Relaxed structures: P63/mmc MoTe2(0001) on I-42m Zr3GeO8(101)

8 cells of MoTe2(0001) on 3 of Zr3GeO8(101), with [1-100] along [11-1]; the film is strained by +3.1% and −3.0% in the plane and +0.2% along its normal. The learned potential PET-MAD placed the film on the substrate, for up to three pairs of terminations. DFT then relaxed up to 6 Å on each side of the interface, with the rest of the substrate held and the rest of the film rigid, and the same atoms of each slab alone.

The interface (12 Ge, 32 Mo, 96 O, 64 Te and 36 Zr atoms), relaxed in r2SCAN+rVV10:
240
Lattice="-2.5044 5.7962 0 -12.5221 -5.7962 0 0 0 60.48" pbc="T T F"
O -11.058 -4.272 7.739
O -8.553 1.524 7.739
O -3.545 1.524 7.739
O -11.574 -0.954 8.072
O -6.565 -0.954 8.072
O -4.061 4.842 8.072
Zr -12.232 -2.787 8.402
Zr -7.223 -2.787 8.402
Zr -4.718 3.009 8.402
O -13.842 -1.387 9.075
O -8.833 -1.387 9.075
O -3.824 -1.387 9.075
Zr -12.566 0.457 9.105
Zr -7.557 0.457 9.105
Zr -2.548 0.457 9.105
O -10.952 1.756 9.569
O -5.943 1.756 9.569
O -0.935 1.756 9.569
O -11.088 -2.951 10.03
O -8.583 2.845 10.03
O -3.574 2.845 10.03
Ge -9.916 -1.658 10.429
Ge -4.907 -1.658 10.429
Ge -2.403 4.138 10.429
O -11.044 -0.433 10.986
O -6.035 -0.433 10.986
O -1.027 -0.433 10.986
O -13.5 0.383 10.996
O -8.491 0.383 10.996
O -3.483 0.383 10.996
Zr -12.533 -4.151 11.508
Zr -10.029 1.646 11.508
Zr -5.02 1.646 11.508
O -13.91 -2.191 11.76
O -8.901 -2.191 11.76
O -6.397 3.605 11.76
O -11.559 -2.633 12.536
O -6.55 -2.633 12.536
O -4.046 3.163 12.536
Zr -12.507 -0.692 12.663
Zr -7.498 -0.692 12.663
Zr -2.49 -0.692 12.663
O -11.539 1.228 12.815
O -6.53 1.228 12.815
O -1.521 1.228 12.815
O -11.453 -5.027 13.54
O -8.949 0.769 13.54
O -3.94 0.769 13.54
Zr -10.018 -3.054 13.78
Zr -7.513 2.743 13.78
Zr -2.504 2.743 13.78
O -13.508 -1.77 14.257
O -8.499 -1.77 14.257
O -11.087 -0.921 14.35
O -6.078 -0.921 14.35
O -5.994 4.027 14.257
O -3.573 4.875 14.35
Ge -12.522 -5.411 14.909
Ge -10.018 0.386 14.909
Ge -5.009 0.386 14.909
O -11.087 1.692 15.468
O -6.078 1.692 15.468
O -1.069 1.692 15.468
O -11.003 -3.256 15.561
O -8.499 2.541 15.561
O -3.49 2.541 15.561
Zr -12.522 -1.971 16.038
Zr -7.513 -1.971 16.038
Zr -5.009 3.825 16.038
O -13.957 0.002 16.278
O -8.949 0.002 16.278
O -3.94 0.002 16.278
O -11.537 -0.457 16.997
O -6.528 -0.457 16.997
O -1.519 -0.457 16.997
Zr -10.018 -4.329 17.167
Zr -7.513 1.468 17.167
Zr -2.504 1.468 17.167
O -9.032 -2.404 17.338
O -6.528 3.392 17.338
O -1.519 3.392 17.338
O -11.453 -2.863 18.057
O -6.444 -2.863 18.057
O -3.94 2.933 18.057
Zr -10.018 -0.889 18.297
Zr -5.009 -0.889 18.297
Zr -2.504 4.907 18.297
O -13.508 0.395 18.774
O -8.499 0.395 18.774
O -3.49 0.395 18.774
O -11.087 1.243 18.867
O -6.078 1.243 18.867
O -1.069 1.243 18.867
Ge -12.522 -3.246 19.426
Ge -7.513 -3.246 19.426
Ge -5.009 2.55 19.426
O -13.593 -1.955 19.995
O -8.583 -1.957 19.999
O -6.082 3.84 19.997
O -11.009 -1.041 20.119
O -6.002 -1.038 20.118
O -3.499 4.753 20.114
Zr -12.554 0.249 20.573
Zr -7.551 0.249 20.575
Zr -2.537 0.248 20.571
O -11.317 -3.634 20.654
O -8.811 2.162 20.654
O -3.816 2.159 20.666
O -8.966 -4.089 21.622
O -6.47 1.714 21.622
O -1.459 1.717 21.607
Zr -10.034 -2.177 21.671
Zr -5.031 -2.17 21.667
Zr -2.522 3.629 21.666
O -14.039 -0.274 21.871
O -9.03 -0.279 21.879
O -4.016 -0.276 21.877
O -11.458 -0.759 22.732
O -6.45 -0.751 22.723
O -3.957 5.058 22.713
Zr -12.632 -4.738 22.995
Zr -10.118 1.047 23.015
Zr -5.099 1.063 22.989
O -11.145 -3.343 23.12
O -8.641 2.464 23.127
O -3.626 2.478 23.133
O -13.886 -2.222 23.624
O -8.867 -2.238 23.646
O -6.366 3.587 23.641
Ge -12.526 -1.152 24.123
Ge -7.513 -1.146 24.119
Ge -2.511 -1.113 24.119
O -13.441 0.304 24.581
O -8.418 0.32 24.568
O -3.414 0.346 24.591
Zr -10.192 -3.537 24.836
O -10.974 1.242 24.792
O -5.945 1.278 24.769
O -0.952 1.292 24.772
Zr -7.66 2.284 24.827
Zr -2.673 2.312 24.845
O -11.535 -1.949 25.329
O -6.49 -1.905 25.328
O -3.992 3.935 25.325
Te -13.745 -2.066 27.844
Te -4.633 -1.352 27.833
Te -1.539 0.101 27.845
Te -10.913 -4.191 27.914
Te -7.846 -2.766 27.895
Te -10.61 -0.552 27.858
Te -7.497 0.872 27.891
Te -4.324 2.25 27.878
Mo -11.743 -2.252 29.649
Mo -14.579 -0.156 29.633
Mo -5.46 0.554 29.64
Mo -5.15 4.198 29.647
Mo -8.639 -0.843 29.675
Mo -11.411 1.311 29.7
Mo -2.318 2.011 29.67
Mo -8.308 2.8 29.658
Te -10.956 -4.213 31.43
Te -13.746 -2.043 31.444
Te -7.474 0.867 31.434
Te -4.342 2.27 31.436
Te -7.798 -2.752 31.471
Te -4.648 -1.332 31.451
Te -10.617 -0.595 31.49
Te -1.524 0.096 31.453
Te -11.711 -2.328 34.944
Te -8.58 -0.879 34.944
Te -14.528 -0.155 34.944
Te -5.45 0.57 34.944
Te -11.398 1.295 34.944
Te -2.319 2.019 34.944
Te -8.267 2.744 34.944
Te -5.137 4.193 34.944
Mo -10.897 -4.245 36.741
Mo -7.767 -2.796 36.741
Mo -13.715 -2.072 36.741
Mo -4.636 -1.347 36.741
Mo -10.584 -0.623 36.741
Mo -1.506 0.102 36.741
Mo -7.454 0.827 36.741
Mo -4.323 2.276 36.741
Te -11.711 -2.328 38.537
Te -8.58 -0.879 38.537
Te -14.528 -0.155 38.537
Te -5.449 0.57 38.537
Te -11.398 1.294 38.537
Te -2.319 2.019 38.537
Te -8.267 2.743 38.537
Te -5.136 4.192 38.537
Te -10.899 -4.236 42.07
Te -7.769 -2.787 42.07
Te -13.717 -2.062 42.07
Te -4.638 -1.338 42.07
Te -10.586 -0.613 42.07
Te -1.508 0.111 42.07
Te -7.455 0.836 42.07
Te -4.325 2.285 42.07
Mo -11.713 -2.318 43.867
Mo -8.583 -0.869 43.867
Mo -14.531 -0.145 43.867
Mo -5.452 0.58 43.867
Mo -11.4 1.304 43.867
Mo -2.322 2.029 43.867
Mo -8.27 2.754 43.867
Mo -5.139 4.203 43.867
Te -10.897 -4.238 45.664
Te -7.767 -2.789 45.664
Te -13.715 -2.064 45.664
Te -4.636 -1.34 45.664
Te -10.584 -0.615 45.664
Te -1.506 0.109 45.664
Te -7.454 0.834 45.664
Te -4.323 2.283 45.664
Te -11.682 -2.371 49.156
Te -8.551 -0.922 49.156
Te -14.499 -0.197 49.156
Te -5.421 0.527 49.156
Te -11.369 1.252 49.156
Te -2.29 1.976 49.156
Te -8.238 2.701 49.156
Te -5.108 4.15 49.156
Mo -10.869 -4.287 50.95
Mo -7.739 -2.838 50.95
Mo -13.687 -2.114 50.95
Mo -4.608 -1.389 50.95
Mo -10.556 -0.665 50.95
Mo -1.478 0.06 50.95
Mo -7.426 0.784 50.95
Mo -4.295 2.234 50.95
Te -11.681 -2.371 52.739
Te -8.551 -0.922 52.739
Te -14.499 -0.198 52.739
Te -5.42 0.527 52.739
Te -11.368 1.251 52.739
Te -2.29 1.976 52.739
Te -8.238 2.7 52.739
Te -5.107 4.149 52.739

The strained slab of P63/mmc MoTe2(0001) alone (32 Mo and 64 Te atoms), relaxed in r2SCAN+rVV10:
96
Lattice="-2.5044 5.7962 0 -12.5221 -5.7962 0 0 0 38.4" pbc="T T F"
Te -10.908 -4.221 6.767
Te -7.776 -2.772 6.767
Te -13.725 -2.046 6.768
Te -4.646 -1.323 6.767
Te -10.594 -0.599 6.768
Te -1.516 0.126 6.767
Te -7.463 0.85 6.767
Te -4.333 2.299 6.767
Mo -11.724 -2.301 8.559
Mo -8.594 -0.852 8.559
Mo -14.542 -0.128 8.559
Mo -5.463 0.597 8.559
Mo -11.411 1.321 8.559
Mo -2.333 2.046 8.559
Mo -8.28 2.771 8.559
Mo -5.15 4.22 8.559
Te -10.909 -4.219 10.352
Te -7.779 -2.77 10.352
Te -13.727 -2.045 10.353
Te -4.648 -1.32 10.352
Te -10.596 -0.596 10.353
Te -1.518 0.129 10.352
Te -7.466 0.853 10.352
Te -4.336 2.302 10.353
Te -11.7 -2.352 13.839
Te -8.569 -0.903 13.839
Te -14.517 -0.179 13.839
Te -5.438 0.546 13.839
Te -11.386 1.27 13.839
Te -2.308 1.995 13.839
Te -8.256 2.719 13.839
Te -5.125 4.168 13.839
Mo -10.886 -4.269 15.635
Mo -7.755 -2.82 15.635
Mo -13.703 -2.096 15.635
Mo -4.625 -1.371 15.635
Mo -10.573 -0.647 15.635
Mo -1.494 0.078 15.635
Mo -7.442 0.802 15.635
Mo -4.312 2.251 15.635
Te -11.699 -2.353 17.432
Te -8.569 -0.904 17.432
Te -14.517 -0.179 17.432
Te -5.438 0.545 17.432
Te -11.386 1.27 17.432
Te -2.308 1.994 17.432
Te -8.256 2.719 17.432
Te -5.125 4.168 17.432
Te -10.888 -4.26 20.964
Te -7.757 -2.811 20.964
Te -13.705 -2.086 20.964
Te -4.627 -1.362 20.964
Te -10.575 -0.637 20.964
Te -1.496 0.087 20.964
Te -7.444 0.812 20.964
Te -4.314 2.261 20.964
Mo -11.702 -2.342 22.761
Mo -8.571 -0.893 22.761
Mo -14.519 -0.169 22.761
Mo -5.441 0.556 22.761
Mo -11.389 1.28 22.761
Mo -2.31 2.005 22.761
Mo -8.258 2.729 22.761
Mo -5.128 4.178 22.761
Te -10.886 -4.262 24.558
Te -7.756 -2.813 24.558
Te -13.704 -2.089 24.558
Te -4.625 -1.364 24.558
Te -10.573 -0.64 24.558
Te -1.495 0.085 24.558
Te -7.443 0.809 24.558
Te -4.312 2.259 24.558
Te -11.671 -2.395 28.05
Te -8.54 -0.946 28.05
Te -14.488 -0.222 28.05
Te -5.409 0.503 28.05
Te -11.357 1.227 28.05
Te -2.279 1.952 28.05
Te -8.227 2.676 28.05
Te -5.096 4.125 28.05
Mo -10.858 -4.311 29.844
Mo -7.727 -2.862 29.844
Mo -13.675 -2.138 29.844
Mo -4.597 -1.413 29.844
Mo -10.545 -0.689 29.844
Mo -1.466 0.036 29.844
Mo -7.414 0.76 29.844
Mo -4.284 2.209 29.844
Te -11.67 -2.396 31.633
Te -8.54 -0.947 31.633
Te -14.488 -0.222 31.633
Te -5.409 0.502 31.633
Te -11.357 1.227 31.633
Te -2.278 1.951 31.633
Te -8.226 2.676 31.633
Te -5.096 4.125 31.633

The interface (12 Ge, 32 Mo, 96 O, 64 Te and 36 Zr atoms), relaxed in r2SCAN+rVV10:
240
Lattice="-2.5044 5.7962 0 -12.5221 -5.7962 0 0 0 60.48" pbc="T T F"
O -14.022 -0.869 7.718
O -9.013 -0.869 7.718
O -4.004 -0.869 7.718
Zr -12.691 0.657 8.305
Zr -7.682 0.657 8.305
Zr -2.673 0.657 8.305
O -10.977 1.69 8.275
O -5.968 1.69 8.275
O -0.959 1.69 8.275
O -10.918 -3.159 8.489
O -8.414 2.637 8.489
O -3.405 2.637 8.489
Ge -10.004 -1.688 8.922
Ge -4.996 -1.688 8.922
Ge -2.491 4.108 8.922
O -11.368 -0.617 9.436
O -6.359 -0.617 9.436
O -1.35 -0.617 9.436
O -13.651 0.505 9.992
O -8.642 0.505 9.992
O -3.633 0.505 9.992
Zr -12.635 -3.873 10.056
Zr -10.13 1.923 10.056
Zr -5.121 1.923 10.056
O -13.947 -2.076 10.327
O -8.938 -2.076 10.327
O -6.434 3.72 10.327
O -11.533 -2.57 11.215
O -6.524 -2.57 11.215
O -4.02 3.226 11.215
Zr -12.533 -0.675 11.437
Zr -7.524 -0.675 11.437
Zr -2.515 -0.675 11.437
O -11.466 1.243 11.459
O -6.457 1.243 11.459
O -1.448 1.243 11.459
O -11.297 -5.012 12.446
O -8.793 0.784 12.446
O -3.784 0.784 12.446
Zr -10.052 -3.097 12.524
Zr -7.547 2.7 12.524
Zr -2.538 2.7 12.524
O -13.508 -1.77 13.001
O -8.499 -1.77 13.001
O -5.994 4.027 13.001
O -11.087 -0.921 13.094
O -6.078 -0.921 13.094
O -3.573 4.875 13.094
Ge -12.522 -5.411 13.653
Ge -10.018 0.386 13.653
Ge -5.009 0.386 13.653
O -11.087 1.692 14.212
O -6.078 1.692 14.212
O -1.069 1.692 14.212
O -11.003 -3.256 14.305
O -8.499 2.541 14.305
O -3.49 2.541 14.305
Zr -12.522 -1.971 14.782
Zr -7.513 -1.971 14.782
Zr -5.009 3.825 14.782
O -13.957 0.002 15.022
O -8.949 0.002 15.022
O -3.94 0.002 15.022
O -11.537 -0.457 15.741
O -6.528 -0.457 15.741
O -1.519 -0.457 15.741
Zr -10.018 -4.329 15.911
Zr -7.513 1.468 15.911
Zr -2.504 1.468 15.911
O -9.032 -2.404 16.082
O -6.528 3.392 16.082
O -1.519 3.392 16.082
O -11.453 -2.863 16.801
O -6.444 -2.863 16.801
O -3.94 2.933 16.801
Zr -10.018 -0.889 17.041
Zr -5.009 -0.889 17.041
Zr -2.504 4.907 17.041
O -13.508 0.395 17.518
O -8.499 0.395 17.518
O -3.49 0.395 17.518
O -11.087 1.243 17.611
O -6.078 1.243 17.611
O -1.069 1.243 17.611
Ge -12.522 -3.246 18.17
Ge -7.513 -3.246 18.17
Ge -5.009 2.55 18.17
O -13.591 -1.94 18.729
O -8.582 -1.94 18.729
O -6.078 3.857 18.729
O -11.003 -1.091 18.822
O -5.994 -1.091 18.822
O -3.49 4.705 18.822
Zr -12.522 0.193 19.299
Zr -7.513 0.193 19.299
Zr -2.504 0.193 19.299
O -11.453 -3.629 19.539
O -8.949 2.167 19.539
O -3.94 2.167 19.539
O -9.03 -4.095 20.262
O -6.524 1.707 20.267
O -1.517 1.701 20.264
Zr -10.007 -2.169 20.417
Zr -4.998 -2.166 20.42
Zr -2.492 3.63 20.418
O -14.062 -0.228 20.549
O -9.056 -0.228 20.538
O -4.044 -0.228 20.55
O -11.415 -0.676 21.323
O -6.408 -0.674 21.323
O -3.901 5.122 21.325
Zr -12.534 -4.519 21.585
Zr -10.026 1.278 21.579
Zr -5.016 1.281 21.578
O -11.001 -3.241 22.065
O -13.552 -2.43 22.102
O -8.54 -2.434 22.1
O -8.493 2.557 22.068
O -3.489 2.561 22.063
O -6.044 3.379 22.122
Ge -12.436 -1.187 22.663
Ge -7.432 -1.183 22.662
Ge -4.918 4.621 22.672
O -8.626 0.083 23.041
O -13.608 0.097 23.064
O -3.586 0.109 23.068
O -10.956 1.169 23.508
O -5.953 1.171 23.502
O -0.928 1.164 23.516
Zr -10.046 -3.299 23.924
Zr -7.53 2.518 23.921
Zr -2.526 2.496 23.92
O -11.341 -1.473 24.003
O -6.336 -1.465 24.005
O -3.819 4.326 24.008
Zr -14.744 -0.069 24.732
Zr -9.757 -0.056 24.716
Zr -4.753 -0.04 24.725
O -14.043 -1.908 24.952
O -9.064 -1.896 24.965
O -4.056 -1.878 24.992
O -11.044 -4.333 25.3
O -8.514 1.432 25.273
O -3.554 1.488 25.291
Te -11.158 -2.526 27.868
Te -8.001 -1.084 27.91
Te -14.009 -0.368 27.945
Te -10.821 1.061 27.875
Te -1.73 1.787 27.87
Te -7.705 2.543 27.919
Te -4.567 3.96 27.856
Te -4.917 0.326 27.956
Mo -12.277 -4.213 29.692
Mo -9.158 -2.794 29.664
Mo -6.029 -1.386 29.73
Mo -11.955 -0.636 29.675
Mo -2.844 0.078 29.669
Mo -8.817 0.829 29.694
Mo -5.706 2.301 29.694
Mo -2.594 3.677 29.682
Te -11.143 -2.528 31.482
Te -8.04 -1.103 31.491
Te -13.975 -0.377 31.455
Te -4.871 0.357 31.462
Te -10.846 1.087 31.46
Te -1.755 1.791 31.484
Te -7.697 2.512 31.514
Te -4.57 3.977 31.491
Te -12.238 -4.294 34.972
Te -9.107 -2.845 34.972
Te -5.976 -1.396 34.972
Te -11.925 -0.671 34.972
Te -2.846 0.053 34.972
Te -8.794 0.778 34.972
Te -5.664 2.227 34.972
Te -2.533 3.676 34.972
Mo -11.111 -2.588 36.768
Mo -7.98 -1.139 36.768
Mo -13.928 -0.415 36.768
Mo -4.85 0.31 36.768
Mo -10.798 1.034 36.768
Mo -1.719 1.759 36.768
Mo -7.667 2.483 36.768
Mo -4.537 3.932 36.768
Te -12.238 -4.294 38.565
Te -9.107 -2.845 38.565
Te -5.976 -1.396 38.565
Te -11.924 -0.672 38.565
Te -2.846 0.053 38.565
Te -8.794 0.777 38.565
Te -5.663 2.226 38.565
Te -2.533 3.675 38.565
Te -11.113 -2.579 42.097
Te -7.982 -1.13 42.097
Te -13.93 -0.405 42.097
Te -4.852 0.319 42.097
Te -10.8 1.044 42.097
Te -1.721 1.768 42.097
Te -7.669 2.493 42.097
Te -4.539 3.942 42.097
Mo -12.24 -4.284 43.894
Mo -9.11 -2.835 43.894
Mo -5.979 -1.386 43.894
Mo -11.927 -0.661 43.894
Mo -2.848 0.063 43.894
Mo -8.796 0.788 43.894
Mo -5.666 2.237 43.894
Mo -2.535 3.686 43.894
Te -11.111 -2.581 45.691
Te -7.981 -1.132 45.691
Te -13.929 -0.408 45.691
Te -4.85 0.317 45.691
Te -10.798 1.041 45.691
Te -1.72 1.766 45.691
Te -7.668 2.491 45.691
Te -4.537 3.94 45.691
Te -12.209 -4.337 49.183
Te -9.078 -2.888 49.183
Te -5.947 -1.439 49.183
Te -11.896 -0.714 49.183
Te -2.817 0.01 49.183
Te -8.765 0.735 49.183
Te -5.635 2.184 49.183
Te -2.504 3.633 49.183
Mo -11.083 -2.63 50.977
Mo -7.953 -1.181 50.977
Mo -13.901 -0.457 50.977
Mo -4.822 0.268 50.977
Mo -10.77 0.992 50.977
Mo -1.691 1.717 50.977
Mo -7.639 2.441 50.977
Mo -4.509 3.89 50.977
Te -12.208 -4.337 52.766
Te -9.078 -2.888 52.766
Te -5.947 -1.439 52.766
Te -11.895 -0.715 52.766
Te -2.817 0.01 52.766
Te -8.764 0.734 52.766
Te -5.634 2.183 52.766
Te -2.503 3.632 52.766

The interface (12 Ge, 32 Mo, 96 O, 64 Te and 36 Zr atoms), relaxed in r2SCAN+rVV10:
240
Lattice="-2.5044 5.7962 0 -12.5221 -5.7962 0 0 0 60.48" pbc="T T F"
O -11.461 -3.133 7.679
O -8.957 2.664 7.679
O -3.948 2.664 7.679
Ge -10.463 -2.103 8.616
Ge -5.454 -2.103 8.616
Ge -2.949 3.693 8.616
O -10.941 -0.425 8.801
O -5.932 -0.425 8.801
O -0.923 -0.425 8.801
O -13.436 0.328 8.884
O -8.428 0.328 8.884
O -3.419 0.328 8.884
Zr -12.431 -4.327 9.219
O -13.862 -2.368 9.238
O -8.853 -2.368 9.238
Zr -9.926 1.469 9.219
Zr -4.917 1.469 9.219
O -6.348 3.428 9.238
O -11.407 -2.605 10.188
O -6.398 -2.605 10.188
O -3.894 3.191 10.188
Zr -12.541 -0.625 10.347
Zr -7.533 -0.625 10.347
Zr -2.524 -0.625 10.347
O -11.505 1.213 10.644
O -6.496 1.213 10.644
O -1.487 1.213 10.644
O -11.475 -4.995 11.32
O -8.97 0.801 11.32
O -3.962 0.801 11.32
Zr -9.96 -3.103 11.617
Zr -7.456 2.693 11.617
Zr -2.447 2.693 11.617
O -13.468 -1.792 11.962
O -8.459 -1.792 11.962
O -5.955 4.005 11.962
O -11.072 -0.944 12.162
O -6.064 -0.944 12.162
O -3.559 4.852 12.162
Ge -12.535 -5.424 12.681
Ge -10.031 0.372 12.681
Ge -5.022 0.372 12.681
O -11.087 1.692 13.245
O -6.078 1.692 13.245
O -1.069 1.692 13.245
O -11.003 -3.256 13.338
O -8.499 2.541 13.338
O -3.49 2.541 13.338
Zr -12.522 -1.971 13.816
Zr -7.513 -1.971 13.816
Zr -5.009 3.825 13.816
O -13.957 0.002 14.055
O -8.949 0.002 14.055
O -3.94 0.002 14.055
O -11.537 -0.457 14.774
O -6.528 -0.457 14.774
O -1.519 -0.457 14.774
Zr -10.018 -4.329 14.945
Zr -7.513 1.468 14.945
Zr -2.504 1.468 14.945
O -9.032 -2.404 15.116
O -6.528 3.392 15.116
O -1.519 3.392 15.116
O -11.453 -2.863 15.835
O -6.444 -2.863 15.835
O -3.94 2.933 15.835
Zr -10.018 -0.889 16.074
Zr -5.009 -0.889 16.074
Zr -2.504 4.907 16.074
O -13.508 0.395 16.552
O -8.499 0.395 16.552
O -3.49 0.395 16.552
O -11.087 1.243 16.644
O -6.078 1.243 16.644
O -1.069 1.243 16.644
Ge -12.522 -3.246 17.203
Ge -7.513 -3.246 17.203
Ge -5.009 2.55 17.203
O -13.591 -1.94 17.763
O -8.582 -1.94 17.763
O -6.078 3.857 17.763
O -11.003 -1.091 17.855
O -5.994 -1.091 17.855
O -3.49 4.705 17.855
Zr -12.522 0.193 18.333
Zr -7.513 0.193 18.333
Zr -2.504 0.193 18.333
O -11.453 -3.629 18.572
O -8.949 2.167 18.572
O -3.94 2.167 18.572
O -9.032 -4.089 19.291
O -6.528 1.707 19.291
O -1.519 1.707 19.291
Zr -10.018 -2.164 19.462
Zr -5.009 -2.164 19.462
Zr -2.504 3.632 19.462
O -14.041 -0.24 19.633
O -9.032 -0.24 19.633
O -4.023 -0.24 19.633
O -11.49 -0.708 20.303
O -6.48 -0.705 20.304
O -3.979 5.087 20.3
Zr -12.475 -4.483 20.581
Zr -9.976 1.311 20.59
Zr -4.973 1.308 20.584
O -10.972 -3.224 21.08
O -8.47 2.569 21.079
O -3.473 2.578 21.073
O -13.607 -2.366 21.214
O -8.599 -2.355 21.232
O -6.104 3.448 21.234
Ge -12.611 -0.962 21.638
Ge -7.6 -0.948 21.642
Ge -2.593 -0.947 21.639
O -13.764 0.254 22.19
O -8.769 0.252 22.198
O -3.736 0.277 22.194
O -1.169 1.046 22.26
O -11.196 1.058 22.274
O -6.193 1.056 22.268
Zr -9.952 -3.249 22.937
Zr -2.453 2.509 22.915
Zr -7.445 2.556 22.94
O -11.551 -1.487 23.003
O -6.537 -1.482 23.004
O -4.047 4.314 23.009
O -14.12 -1.609 23.923
Zr -10.296 0.235 23.947
Zr -5.286 0.241 23.949
Zr -0.256 0.223 23.931
O -9.11 -1.571 23.988
O -4.095 -1.558 23.979
O -11.377 -3.898 24.236
O -3.861 1.903 24.247
O -8.866 1.91 24.257
O -8.784 -3.949 24.698
O -1.277 1.814 24.692
O -6.277 1.872 24.681
Zr -12.485 -2.286 24.815
Zr -7.446 -2.261 24.828
Zr -4.931 3.533 24.826
O -11.318 -0.825 25.446
O -6.296 -0.762 25.45
O -3.712 4.957 25.462
Te -10.523 -3.704 27.91
Te -13.336 -1.551 27.937
Te -4.237 -0.834 27.914
Te -10.155 -0.066 27.943
Te -1.116 0.663 27.921
Te -7.083 1.339 27.923
Te -3.961 2.791 27.941
Te -7.382 -2.305 28.009
Mo -12.514 -3.467 29.741
Mo -9.42 -2.004 29.734
Mo -6.235 -0.541 29.713
Mo -12.184 0.181 29.694
Mo -3.109 0.871 29.716
Mo -5.965 3.045 29.733
Mo -2.833 4.537 29.696
Mo -9.042 1.58 29.78
Te -10.509 -3.727 31.522
Te -7.382 -2.255 31.509
Te -13.338 -1.523 31.485
Te -4.242 -0.823 31.515
Te -10.217 -0.102 31.541
Te -1.122 0.63 31.525
Te -3.931 2.805 31.493
Te -7.041 1.34 31.553
Te -12.539 -3.433 35.013
Te -9.409 -1.984 35.013
Te -6.278 -0.535 35.013
Te -12.226 0.19 35.013
Te -3.148 0.914 35.013
Te -9.096 1.639 35.013
Te -5.965 3.088 35.013
Te -2.835 4.537 35.013
Mo -10.536 -3.689 36.809
Mo -7.405 -2.24 36.809
Mo -13.353 -1.516 36.809
Mo -4.274 -0.791 36.809
Mo -10.222 -0.067 36.809
Mo -1.144 0.658 36.809
Mo -7.092 1.382 36.809
Mo -3.961 2.831 36.809
Te -12.54 -3.432 38.606
Te -9.409 -1.983 38.606
Te -6.279 -0.534 38.606
Te -12.227 0.19 38.606
Te -3.148 0.915 38.606
Te -9.096 1.639 38.606
Te -5.965 3.088 38.606
Te -2.835 4.537 38.606
Te -10.534 -3.699 42.139
Te -7.403 -2.25 42.139
Te -13.351 -1.525 42.139
Te -4.272 -0.801 42.139
Te -10.22 -0.076 42.139
Te -1.142 0.648 42.139
Te -7.09 1.373 42.139
Te -3.959 2.822 42.139
Mo -12.537 -3.443 43.935
Mo -9.406 -1.994 43.935
Mo -6.276 -0.545 43.935
Mo -12.224 0.18 43.935
Mo -3.145 0.904 43.935
Mo -9.093 1.629 43.935
Mo -5.963 3.078 43.935
Mo -2.832 4.527 43.935
Te -10.535 -3.697 45.732
Te -7.405 -2.248 45.732
Te -13.353 -1.523 45.732
Te -4.274 -0.798 45.732
Te -10.222 -0.074 45.732
Te -1.144 0.651 45.732
Te -7.092 1.375 45.732
Te -3.961 2.824 45.732
Te -12.568 -3.39 49.225
Te -9.438 -1.941 49.225
Te -6.307 -0.492 49.225
Te -12.255 0.233 49.225
Te -3.177 0.957 49.225
Te -9.125 1.682 49.225
Te -5.994 3.131 49.225
Te -2.864 4.58 49.225
Mo -10.564 -3.647 51.018
Mo -7.433 -2.198 51.018
Mo -13.381 -1.474 51.018
Mo -4.302 -0.749 51.018
Mo -10.25 -0.025 51.018
Mo -1.172 0.7 51.018
Mo -7.12 1.424 51.018
Mo -3.989 2.873 51.018
Te -12.569 -3.389 52.808
Te -9.438 -1.94 52.808
Te -6.308 -0.491 52.808
Te -12.256 0.233 52.808
Te -3.177 0.958 52.808
Te -9.125 1.682 52.808
Te -5.995 3.131 52.808
Te -2.864 4.58 52.808
